Relaxed structures from a DFT study of the reaction N-HfCl3* + N2H4 → N-HfCl2(NHNH2)* + HCl (co-reactant's ligand exchange; following N-H* + HfCl4 → N-HfCl3* + HCl; the grafted Hf is bonded to one N and three NH2 of the surface) on β-Si3N4(0001) with 6.0 NH2 and 6.0 NH per nm²

They can include metastable forms and reference structures, such as a clean host or a free molecule. Learned potentials proposed many of the starting structures, and made any amorphous part.

A slab (Cl2H47HfN71Si45), relaxed in r2SCAN+rVV10 with the first 60 atoms held:
166
Lattice="13.1581 0 0 -6.5791 11.3953 0 0 0 25" pbc="T T F"
H 10.907 0.976 6
H 6.859 1.361 6
H 1.971 1.461 6
H 4.328 4.775 6
H 0.28 5.159 6
H 8.55 5.26 6
H -2.251 8.573 6
H 6.859 8.958 6
H 1.971 9.058 6
H 4.546 1.866 6.36
H -0.657 2.727 6.36
H 9.268 3.005 6.359
H -2.033 5.664 6.36
H 5.922 6.525 6.36
H 2.69 6.803 6.359
H 4.546 9.463 6.36
H -0.657 10.323 6.36
H -3.89 10.602 6.359
N 8.772 0 7.197
Si 10.487 0.212 7.197
Si 7.731 1.378 7.197
Si 1.52 2.207 7.197
N -0.203 2.392 7.197
N 4.609 2.426 7.197
N 8.752 2.779 7.197
N 2.193 3.798 7.197
Si 3.908 4.011 7.197
Si 1.152 5.177 7.197
Si 8.099 6.006 7.197
N -1.97 6.225 7.197
N 6.376 6.19 7.197
N 2.173 6.577 7.197
N -4.386 7.597 7.197
Si -2.672 7.809 7.197
Si 7.731 8.975 7.197
Si 1.52 9.804 7.197
N -0.203 9.989 7.197
N 4.609 10.023 7.197
N -4.406 10.375 7.197
N 4.386 0 8.649
N 10.985 1.02 8.649
N 1.97 1.372 8.649
N 6.782 1.406 8.649
Si 5.059 1.591 8.649
Si -1.152 2.42 8.649
Si 9.251 3.586 8.649
N -2.193 3.798 8.649
N 4.406 4.818 8.649
N 0.203 5.205 8.649
N 8.549 5.171 8.649
Si -1.52 5.39 8.649
Si 5.427 6.218 8.649
Si 2.672 7.384 8.649
N 4.386 7.597 8.649
N -2.173 8.617 8.649
N 1.97 8.969 8.649
N 6.782 9.003 8.649
Si 5.059 9.188 8.649
Si -1.152 10.017 8.649
Si -3.908 11.183 8.649
N 8.773 0.003 10.115
Si 10.494 0.2 10.101
Si 7.736 1.389 10.095
Si 1.502 2.21 10.101
N -0.223 2.402 10.096
N 4.613 2.415 10.093
N 8.752 2.795 10.102
N 2.191 3.799 10.13
Si 3.912 4 10.103
Si 1.155 5.186 10.105
Si 8.089 6.005 10.104
N -1.962 6.215 10.1
N 6.363 6.186 10.096
N 2.19 6.578 10.091
N -4.382 7.596 10.127
Si -2.662 7.804 10.103
Si 7.741 8.983 10.101
Si 1.507 9.809 10.082
N -0.216 9.994 10.101
N 4.624 10.011 10.098
N -4.402 10.39 10.097
N 6.779 1.399 11.542
Si 5.059 1.581 11.55
Si 2.687 7.387 11.544
N 2.01 8.969 11.505
N 4.381 0.001 11.638
N 10.991 1.006 11.551
N 1.946 1.383 11.559
Si -1.178 2.421 11.553
Si 9.223 3.597 11.576
N 4.418 4.79 11.562
N 0.211 5.22 11.56
N 8.527 5.177 11.564
Si -1.51 5.394 11.569
Si 5.428 6.195 11.564
N -2.176 8.623 11.552
N 6.807 9.01 11.559
Si 5.088 9.177 11.553
Si -1.141 10.017 11.592
Si -3.912 11.204 11.553
N 10.944 3.807 11.667
N 4.403 7.588 11.654
N -0.183 2.43 12.936
N 6.429 6.208 12.949
N 2.173 6.54 12.938
Si 1.543 9.807 12.924
N 4.598 10.058 12.936
N -4.411 10.339 12.943
Si 10.494 0.229 13.017
Si 7.714 1.306 12.987
Si 1.507 2.227 13.008
N 4.539 2.428 12.95
N 8.697 2.712 12.961
Si 3.893 4.018 13.026
Si 1.14 5.175 13.028
Si 8.125 6.013 13.029
N -1.995 6.282 12.954
Si -2.684 7.844 13
Si 7.728 8.97 13.029
N -0.142 9.985 12.962
N 2.217 11.376 13.1
N 2.187 3.804 13.17
N -4.384 7.607 13.162
H 4.066 1.789 13.593
H 9.457 2.66 13.641
H -0.524 3.098 13.627
H -2.402 5.651 13.645
H 2.929 6.482 13.622
H 6.07 6.861 13.643
H 4.36 9.431 13.696
H -3.812 10.543 13.737
H 5.876 1.732 14.346
N 6.688 1.121 14.411
N 10.853 1.107 14.449
N 1.998 1.401 14.448
N 4.33 4.923 14.428
N 0.164 5.094 14.447
N 8.71 5.202 14.432
H 1.662 8.059 14.549
N -2.146 8.661 14.473
N 6.756 8.912 14.458
N 1.781 9.062 14.474
H 1.531 0.519 14.609
H 8.401 4.26 14.616
H 5.311 5.103 14.586
H -0.442 5.876 14.65
H 11.803 1.359 14.671
H 6.177 9.714 14.66
H -2.913 9.12 14.99
H -1.846 7.926 15.12
Hf -0.384 10.15 15.057
H 2.44 9.411 15.156
H 10.315 0.85 15.268
H 7.208 1.352 15.258
H 1.926 1.992 15.267
H 3.868 4.639 15.28
H 0.684 4.854 15.281
H 8.748 5.754 15.277
H 7.275 8.636 15.281
N -2.068 11.137 15.749
H 4.643 0.662 16.164
N -3.252 10.522 16.272
H -4 11.206 16.295
Cl -0.321 8.248 16.717
Cl 1.257 11.142 16.754
H -3.088 10.215 17.229

A slab (Cl2H47HfN71Si45), relaxed in r2SCAN+rVV10 with the first 60 atoms held:
166
Lattice="13.1581 0 0 -6.5791 11.3953 0 0 0 25" pbc="T T F"
H 10.907 0.976 6
H 6.859 1.361 6
H 1.971 1.461 6
H 4.328 4.775 6
H 0.28 5.159 6
H 8.55 5.26 6
H -2.251 8.573 6
H 6.859 8.958 6
H 1.971 9.058 6
H 4.546 1.866 6.36
H -0.657 2.727 6.36
H 9.268 3.005 6.359
H -2.033 5.664 6.36
H 5.922 6.525 6.36
H 2.69 6.803 6.359
H 4.546 9.463 6.36
H -0.657 10.323 6.36
H -3.89 10.602 6.359
N 8.772 0 7.197
Si 10.487 0.212 7.197
Si 7.731 1.378 7.197
Si 1.52 2.207 7.197
N -0.203 2.392 7.197
N 4.609 2.426 7.197
N 8.752 2.779 7.197
N 2.193 3.798 7.197
Si 3.908 4.011 7.197
Si 1.152 5.177 7.197
Si 8.099 6.006 7.197
N -1.97 6.225 7.197
N 6.376 6.19 7.197
N 2.173 6.577 7.197
N -4.386 7.597 7.197
Si -2.672 7.809 7.197
Si 7.731 8.975 7.197
Si 1.52 9.804 7.197
N -0.203 9.989 7.197
N 4.609 10.023 7.197
N -4.406 10.375 7.197
N 4.386 0 8.649
N 10.985 1.02 8.649
N 1.97 1.372 8.649
N 6.782 1.406 8.649
Si 5.059 1.591 8.649
Si -1.152 2.42 8.649
Si 9.251 3.586 8.649
N -2.193 3.798 8.649
N 4.406 4.818 8.649
N 0.203 5.205 8.649
N 8.549 5.171 8.649
Si -1.52 5.39 8.649
Si 5.427 6.218 8.649
Si 2.672 7.384 8.649
N 4.386 7.597 8.649
N -2.173 8.617 8.649
N 1.97 8.969 8.649
N 6.782 9.003 8.649
Si 5.059 9.188 8.649
Si -1.152 10.017 8.649
Si -3.908 11.183 8.649
N 8.774 0.001 10.117
Si 10.495 0.2 10.102
Si 7.74 1.388 10.091
Si 1.503 2.21 10.105
N -0.224 2.4 10.098
N 4.614 2.418 10.09
N 8.756 2.793 10.101
N 2.191 3.799 10.124
Si 3.908 4.002 10.101
Si 1.154 5.185 10.105
Si 8.088 6.004 10.105
N -1.961 6.213 10.102
N 6.362 6.185 10.097
N 2.188 6.58 10.092
N -4.382 7.595 10.125
Si -2.662 7.802 10.1
Si 7.74 8.982 10.1
Si 1.507 9.807 10.085
N -0.217 9.996 10.101
N 4.621 10.009 10.099
N -4.404 10.39 10.096
N 6.782 1.397 11.537
Si 5.064 1.582 11.539
Si 2.68 7.384 11.55
N -2.177 8.625 11.545
N 2 8.967 11.515
N 4.377 0.007 11.638
N 10.986 1.006 11.554
N 1.948 1.387 11.563
Si -1.173 2.416 11.56
Si 9.23 3.597 11.575
N 4.416 4.79 11.561
N 0.214 5.216 11.562
N 8.53 5.174 11.562
Si -1.505 5.397 11.574
Si 5.426 6.193 11.564
N 6.801 9 11.555
Si 5.084 9.173 11.552
Si -1.149 10.022 11.586
Si -3.919 11.208 11.551
N 10.95 3.807 11.674
N 4.397 7.584 11.657
N -0.184 2.405 12.947
N 4.558 2.438 12.94
N 6.427 6.198 12.95
N 2.163 6.539 12.946
Si 1.53 9.809 12.933
N 4.595 10.054 12.935
N -4.409 10.32 12.928
Si 10.494 0.226 13.022
Si 7.719 1.309 12.979
Si 1.505 2.216 13.038
N 8.702 2.712 12.957
Si 3.889 4.021 13.024
Si 1.14 5.161 13.033
Si 8.124 6.004 13.03
N -1.985 6.297 12.957
Si -2.692 7.851 12.991
Si 7.722 8.96 13.022
N -0.155 10.006 12.961
N 2.214 11.374 13.109
N 2.192 3.794 13.153
N -4.388 7.599 13.16
H 4.182 1.773 13.608
H 9.459 2.661 13.639
H -0.536 3.053 13.65
H 2.914 6.489 13.634
H -2.372 5.666 13.659
H 6.064 6.841 13.651
H 4.386 9.432 13.707
H -3.855 10.547 13.745
N 6.695 1.147 14.409
H 5.917 1.801 14.37
N 4.32 4.911 14.434
N 8.709 5.197 14.433
N 10.854 1.096 14.458
N 1.813 1.409 14.528
N 0.171 5.067 14.451
N -2.17 8.702 14.455
N 6.756 8.912 14.456
N 1.719 9.068 14.497
H 1.373 0.497 14.569
H 8.401 4.256 14.624
H 5.297 5.085 14.616
H 1.593 8.064 14.557
H 11.803 1.34 14.695
H -0.398 5.854 14.725
H 6.192 9.722 14.667
H 2.762 1.302 14.871
H -2.951 9.15 14.96
Hf -0.428 10.207 15.04
H -1.865 7.983 15.116
H 7.241 1.344 15.25
H 2.397 9.391 15.174
H 10.305 0.845 15.271
H 3.827 4.644 15.275
H 0.642 4.674 15.254
H 8.754 5.753 15.275
H 7.277 8.628 15.276
N -2.142 11.244 15.709
H 4.679 0.651 16.294
N -3.278 10.557 16.277
H -4.024 11.222 16.46
Cl -0.451 8.375 16.775
Cl 1.195 11.18 16.765
H -3.017 10.142 17.17

A slab (Cl2H47HfN71Si45), relaxed in r2SCAN+rVV10 with the first 60 atoms held:
166
Lattice="13.1581 0 0 -6.5791 11.3953 0 0 0 25" pbc="T T F"
H 10.907 0.976 6
H 6.859 1.361 6
H 1.971 1.461 6
H 4.328 4.775 6
H 0.28 5.159 6
H 8.55 5.26 6
H -2.251 8.573 6
H 6.859 8.958 6
H 1.971 9.058 6
H 4.546 1.866 6.36
H -0.657 2.727 6.36
H 9.268 3.005 6.359
H -2.033 5.664 6.36
H 5.922 6.525 6.36
H 2.69 6.803 6.359
H 4.546 9.463 6.36
H -0.657 10.323 6.36
H -3.89 10.602 6.359
N 8.772 0 7.197
Si 10.487 0.212 7.197
Si 7.731 1.378 7.197
Si 1.52 2.207 7.197
N -0.203 2.392 7.197
N 4.609 2.426 7.197
N 8.752 2.779 7.197
N 2.193 3.798 7.197
Si 3.908 4.011 7.197
Si 1.152 5.177 7.197
Si 8.099 6.006 7.197
N -1.97 6.225 7.197
N 6.376 6.19 7.197
N 2.173 6.577 7.197
N -4.386 7.597 7.197
Si -2.672 7.809 7.197
Si 7.731 8.975 7.197
Si 1.52 9.804 7.197
N -0.203 9.989 7.197
N 4.609 10.023 7.197
N -4.406 10.375 7.197
N 4.386 0 8.649
N 10.985 1.02 8.649
N 1.97 1.372 8.649
N 6.782 1.406 8.649
Si 5.059 1.591 8.649
Si -1.152 2.42 8.649
Si 9.251 3.586 8.649
N -2.193 3.798 8.649
N 4.406 4.818 8.649
N 0.203 5.205 8.649
N 8.549 5.171 8.649
Si -1.52 5.39 8.649
Si 5.427 6.218 8.649
Si 2.672 7.384 8.649
N 4.386 7.597 8.649
N -2.173 8.617 8.649
N 1.97 8.969 8.649
N 6.782 9.003 8.649
Si 5.059 9.188 8.649
Si -1.152 10.017 8.649
Si -3.908 11.183 8.649
N 8.775 0.004 10.111
Si 10.495 0.203 10.099
Si 7.739 1.389 10.094
Si 1.509 2.209 10.106
N -0.218 2.401 10.099
N 4.614 2.415 10.096
N 8.76 2.794 10.101
N 2.191 3.799 10.123
Si 3.91 4 10.102
Si 1.155 5.186 10.105
Si 8.085 6.004 10.101
N -1.959 6.217 10.103
N 6.359 6.182 10.096
N 2.183 6.584 10.095
N 8.773 7.592 10.114
Si -2.669 7.803 10.094
Si 7.736 8.977 10.095
Si 1.508 9.809 10.087
N -0.217 9.991 10.105
N 4.616 10.011 10.094
N -4.404 10.385 10.098
N 11 1.011 11.548
N 6.784 1.396 11.542
N -2.204 8.636 11.539
N 2.001 8.978 11.522
N 6.782 8.963 11.534
Si 5.074 9.167 11.542
N 4.382 0.002 11.635
N 1.961 1.388 11.569
Si 5.064 1.58 11.551
Si -1.164 2.423 11.561
Si 9.238 3.604 11.569
N 4.412 4.791 11.559
N 0.216 5.221 11.564
N 8.531 5.177 11.556
Si -1.501 5.408 11.577
Si 5.419 6.194 11.56
Si 2.67 7.392 11.555
Si -1.149 10.014 11.592
Si -3.914 11.196 11.557
N -2.199 3.815 11.676
N 4.386 7.582 11.656
N 6.416 6.187 12.947
Si 1.524 9.822 12.942
N 4.604 10.058 12.928
N -4.457 10.34 12.935
Si 10.495 0.226 13.004
Si 7.731 1.325 12.978
Si 1.524 2.237 13.023
N -0.173 2.416 12.958
N 4.572 2.443 12.952
N 8.71 2.729 12.951
Si 3.903 4.024 13.029
Si 1.143 5.179 13.035
Si 8.113 6.004 13.018
N -1.984 6.314 12.961
N 2.151 6.564 12.96
Si -2.715 7.853 12.975
Si 7.698 8.963 13.003
N -0.167 9.958 12.978
N 2.199 3.813 13.144
N 8.748 7.603 13.128
N 2.221 11.386 13.077
H 9.464 2.679 13.637
H -0.5 3.122 13.621
H 4.299 1.809 13.697
H -2.347 5.685 13.676
H 2.898 6.52 13.652
H 6.05 6.822 13.652
H 4.373 9.432 13.69
H -4.52 10.999 13.715
N 6.794 1.114 14.442
N 10.856 1.105 14.438
N 4.324 4.917 14.443
N 0.163 5.061 14.448
N 8.703 5.211 14.429
N -2.307 8.779 14.436
N 6.747 8.917 14.446
N 1.914 1.359 14.475
N 1.782 9.174 14.534
H 11.795 1.414 14.629
H 6.023 1.764 14.56
H 8.394 4.271 14.62
H 5.307 5.067 14.619
H -3.135 9.329 14.643
H -0.359 5.88 14.731
H 1.647 8.187 14.716
H 6.18 9.72 14.674
H 1.11 1.095 15.029
H 2.639 1.718 15.093
Hf -0.487 10.116 15.064
H -2.984 11.186 15.088
H 0.679 4.717 15.249
H -2.211 8.118 15.211
H 2.47 9.565 15.161
H 10.345 0.86 15.274
H 7.4 1.212 15.257
H 3.857 4.594 15.28
H 8.737 5.769 15.27
H 7.239 8.581 15.262
N -2.131 11.225 15.639
N 4.391 1.101 16.323
Cl -0.345 7.994 16.449
H 5.337 1.276 16.658
Cl 0.811 11.087 17.005
H 3.862 0.956 17.182

A slab (Cl2H47HfN71Si45), relaxed in r2SCAN+rVV10 with the first 60 atoms held:
166
Lattice="13.1581 0 0 -6.5791 11.3953 0 0 0 25" pbc="T T F"
H 10.907 0.976 6
H 6.859 1.361 6
H 1.971 1.461 6
H 4.328 4.775 6
H 0.28 5.159 6
H 8.55 5.26 6
H -2.251 8.573 6
H 6.859 8.958 6
H 1.971 9.058 6
H 4.546 1.866 6.36
H -0.657 2.727 6.36
H 9.268 3.005 6.359
H -2.033 5.664 6.36
H 5.922 6.525 6.36
H 2.69 6.803 6.359
H 4.546 9.463 6.36
H -0.657 10.323 6.36
H -3.89 10.602 6.359
N 8.772 0 7.197
Si 10.487 0.212 7.197
Si 7.731 1.378 7.197
Si 1.52 2.207 7.197
N -0.203 2.392 7.197
N 4.609 2.426 7.197
N 8.752 2.779 7.197
N 2.193 3.798 7.197
Si 3.908 4.011 7.197
Si 1.152 5.177 7.197
Si 8.099 6.006 7.197
N -1.97 6.225 7.197
N 6.376 6.19 7.197
N 2.173 6.577 7.197
N -4.386 7.597 7.197
Si -2.672 7.809 7.197
Si 7.731 8.975 7.197
Si 1.52 9.804 7.197
N -0.203 9.989 7.197
N 4.609 10.023 7.197
N -4.406 10.375 7.197
N 4.386 0 8.649
N 10.985 1.02 8.649
N 1.97 1.372 8.649
N 6.782 1.406 8.649
Si 5.059 1.591 8.649
Si -1.152 2.42 8.649
Si 9.251 3.586 8.649
N -2.193 3.798 8.649
N 4.406 4.818 8.649
N 0.203 5.205 8.649
N 8.549 5.171 8.649
Si -1.52 5.39 8.649
Si 5.427 6.218 8.649
Si 2.672 7.384 8.649
N 4.386 7.597 8.649
N -2.173 8.617 8.649
N 1.97 8.969 8.649
N 6.782 9.003 8.649
Si 5.059 9.188 8.649
Si -1.152 10.017 8.649
Si -3.908 11.183 8.649
N 8.771 0 10.107
Si 10.491 0.199 10.095
Si 7.737 1.386 10.097
Si 1.506 2.209 10.107
N -0.219 2.403 10.089
N 4.618 2.412 10.099
N 8.75 2.795 10.1
N 2.193 3.798 10.121
Si 3.911 3.997 10.102
Si 1.158 5.185 10.104
Si 8.085 6.007 10.102
N -1.959 6.218 10.098
N 6.36 6.187 10.096
N 2.188 6.582 10.093
N -4.383 7.595 10.123
Si -2.665 7.803 10.098
Si 7.742 8.985 10.099
Si 1.503 9.808 10.081
N -0.222 9.989 10.111
N 4.622 10.01 10.097
N -4.401 10.392 10.102
N 10.988 1.011 11.538
Si -1.181 2.425 11.536
Si 2.679 7.391 11.549
N 2.006 8.976 11.509
Si 5.087 9.173 11.547
N 1.946 1.389 11.571
N 6.788 1.391 11.553
Si 5.069 1.578 11.558
Si 9.228 3.604 11.566
N 10.945 3.813 11.648
N 4.413 4.79 11.56
N 0.218 5.223 11.56
N 8.523 5.179 11.561
Si -1.5 5.394 11.563
Si 5.42 6.192 11.561
N -2.192 8.62 11.552
N 6.804 8.999 11.553
Si -1.147 10.007 11.608
Si -3.915 11.212 11.561
N 4.383 0 11.651
N 4.397 7.587 11.657
N -0.198 2.432 12.914
N 6.417 6.198 12.95
N -1.99 6.282 12.944
Si 1.528 9.833 12.914
N 4.614 10.064 12.928
N -4.416 10.332 12.942
Si 10.505 0.232 13.002
Si 7.734 1.325 12.996
Si 1.485 2.231 13.038
N 4.582 2.442 12.959
N 8.712 2.73 12.955
Si 3.895 4.012 13.024
Si 1.144 5.17 13.033
Si 8.111 6.001 13.028
N 2.162 6.555 12.955
Si -2.707 7.823 12.98
Si 7.719 8.969 13.023
N -0.164 9.94 12.995
N 2.194 3.802 13.142
N 2.23 11.387 13.073
N 8.756 7.598 13.165
H 9.471 2.688 13.636
H -0.569 3.044 13.637
H 2.932 6.47 13.62
H 6.048 6.836 13.65
H 4.266 1.795 13.678
H -2.324 5.649 13.669
H 4.424 9.447 13.708
H -3.887 10.602 13.766
N 10.877 1.099 14.442
N 4.311 4.919 14.436
N 8.687 5.195 14.44
N 6.833 1.087 14.478
N 0.186 5.088 14.462
H 1.734 8.109 14.524
N -2.18 8.598 14.496
N 6.753 8.921 14.46
N 1.798 9.121 14.482
N 1.713 1.502 14.563
H 6.023 1.679 14.619
H 8.37 4.253 14.612
H 5.294 5.064 14.618
H 1.369 0.561 14.69
H 11.834 1.328 14.665
H 6.223 9.747 14.697
H -0.26 5.926 14.81
H -2.974 8.981 15.001
H 2.57 1.602 15.083
H -1.81 7.826 15.055
H 2.518 9.473 15.098
Hf -0.371 9.994 15.127
H 0.636 4.592 15.22
H 10.35 0.835 15.264
H 7.437 1.203 15.29
H 3.834 4.607 15.272
H 8.678 5.748 15.285
H 7.241 8.572 15.274
Cl 4.238 0.059 15.708
N -0.134 8.162 16.202
H 0.696 7.945 16.744
N -1.063 8.892 17.02
Cl 1.15 10.941 16.966
H -1.885 8.361 17.283
H -0.641 9.335 17.83
